Relaxed structures from a DFT study of these cases:
- solid W(C12H18)(CO)3 (C12H18 has SMILES Cc1c(C)c(C)c(C)c(C)c1C); molecular crystal, 8 formula units per primitive cell, hypothetical packing copied from the Cr analogue
- gaseous W(C12H18)(CO)3 (C12H18 has SMILES Cc1c(C)c(C)c(C)c(C)c1C); 8 formula units per primitive cell, hypothetical packing copied from the Cr analogue

They can include metastable forms, forms that only their symmetry keeps from distorting, and reference structures, such as a clean host or a free molecule. Many lattices were held, and may come from another functional.

The crystal (W(C12H18)(CO)3), relaxed in rev-vdW-DF2 with the lattice free:
{"group": "Pbca", "cell": {"a": 13.552, "b": 15.201, "c": 13.608}, "sites": [["C", "8c", 0.0913, 0.7163, 0.2955], ["C", "8c", 0.0921, 0.7193, 0.0735], ["C", "8c", 0.1086, 0.5513, 0.3984], ["C", "8c", 0.109, 0.6343, 0.2358], ["C", "8c", 0.1105, 0.636, 0.131], ["C", "8c", 0.1213, 0.5521, 0.2881], ["C", "8c", 0.1265, 0.5566, 0.9662], ["C", "8c", 0.1269, 0.5551, 0.0772], ["C", "8c", 0.1348, 0.5153, 0.6927], ["C", "8c", 0.14, 0.0256, 0.6288], ["C", "8c", 0.1404, 0.0267, 0.735], ["C", "8c", 0.1479, 0.1123, 0.5756], ["C", "8c", 0.1569, 0.1131, 0.7865], ["C", "8c", 0.1581, 0.1361, 0.0852], ["C", "8c", 0.163, 0.142, 0.2842], ["H", "8c", 0.0123, 0.7216, 0.3148], ["H", "8c", 0.0277, 0.7108, 0.025], ["H", "8c", 0.0406, 0.5866, 0.4186], ["H", "8c", 0.0521, 0.5419, 0.9372], ["H", "8c", 0.076, 0.7242, 0.6207], ["H", "8c", 0.0869, 0.1491, 0.7947], ["H", "8c", 0.0945, 0.1594, 0.6068], ["H", "8c", 0.1024, 0.0158, 0.9272], ["H", "8c", 0.1123, 0.7237, 0.7563], ["H", "8c", 0.132, 0.1068, 0.4971], ["H", "8c", 0.1331, 0.7141, 0.3646], ["H", "8c", 0.1479, 0.6213, 0.9374], ["H", "8c", 0.156, 0.7363, 0.0271], ["H", "8c", 0.1698, 0.5844, 0.4369], ["H", "8c", 0.1771, 0.5078, 0.9349], ["H", "8c", 0.1877, 0.1044, 0.8602], ["H", "8c", 0.2078, 0.1554, 0.745], ["H", "8c", 0.2213, 0.1427, 0.5838], ["O", "8c", 0.0784, 0.5746, 0.698], ["O", "8c", 0.1142, 0.1734, 0.0227], ["O", "8c", 0.1221, 0.1824, 0.3462], ["W", "8c", 0.236, 0.0756, 0.1853]]}

A free molecule (15 C, 18 H, 3 O and 1 W atoms), relaxed in rev-vdW-DF2:
37
pbc="F F F"
H 3.218 -1.458 -0.879
H 2.172 -2.685 -0.139
H 2.026 -2.315 -1.867
H 0.463 -0.926 -3.538
H -1.181 -1.298 -2.977
H 0.15 -2.363 -2.534
H 2.303 -0.087 2.591
H 2.776 -1.397 1.512
H 3.454 0.226 1.268
H -1.327 1.119 -3.199
H -2.573 0.236 -2.296
H -2.289 1.955 -1.972
H 0.903 3.102 1.677
H -0.002 2.051 2.782
H 1.743 1.824 2.566
H -2.465 2.439 -0.048
H -1.06 3.526 -0.186
H -1.491 2.798 1.376
O -3.15 -2.476 -0.566
O 0.165 -3.274 2.373
O -2.66 0.166 3.045
C -2.287 -1.875 -0.04
C -0.256 -2.359 1.765
C -1.991 -0.252 2.173
C 2.197 -1.873 -0.881
C -0.124 -1.313 -2.686
C 2.54 -0.327 1.548
C -1.794 1.008 -2.207
C 0.813 2.067 2.044
C -1.438 2.608 0.298
C 1.2 -0.782 -0.568
C 0.117 -0.487 -1.447
C 1.398 0.017 0.623
C -0.744 0.647 -1.184
C 0.553 1.134 0.885
C -0.546 1.43 -0.011
W -0.813 -0.804 0.699

A free molecule (15 C, 18 H, 3 O and 1 W atoms), relaxed in rev-vdW-DF2:
37
pbc="F F F"
H -0.404 -0.365 -3.427
H 1.373 -0.253 -3.413
H 0.557 -1.753 -2.927
H -0.292 2.97 -2.084
H -1.832 2.089 -2.051
H -0.55 1.601 -3.174
H 2.448 -2.637 -0.02
H 1.221 -2.978 -1.253
H 2.608 -1.94 -1.638
H -1.678 3.021 -0.09
H -1.308 2.779 1.615
H -0.15 3.64 0.571
H 2.827 -1.061 2.118
H 1.282 -1.175 2.988
H 1.71 -2.415 1.812
H 0.166 2.221 2.825
H 1.619 1.23 3.019
H 0.027 0.553 3.409
O -1.977 -3.269 -1.33
O -1.995 -1.903 2.961
O -3.996 0.595 -0.206
C -1.719 -2.293 -0.728
C -1.727 -1.461 1.905
C -2.956 0.076 -0.032
C 0.497 -0.66 -2.878
C -0.744 1.968 -2.162
C 1.884 -2.198 -0.849
C -0.866 2.8 0.612
C 1.762 -1.339 2.016
C 0.563 1.208 2.706
C 0.466 -0.175 -1.449
C -0.16 1.059 -1.107
C 1.123 -0.963 -0.428
C -0.186 1.496 0.274
C 1.096 -0.531 0.93
C 0.46 0.722 1.28
W -1.147 -0.659 0.205
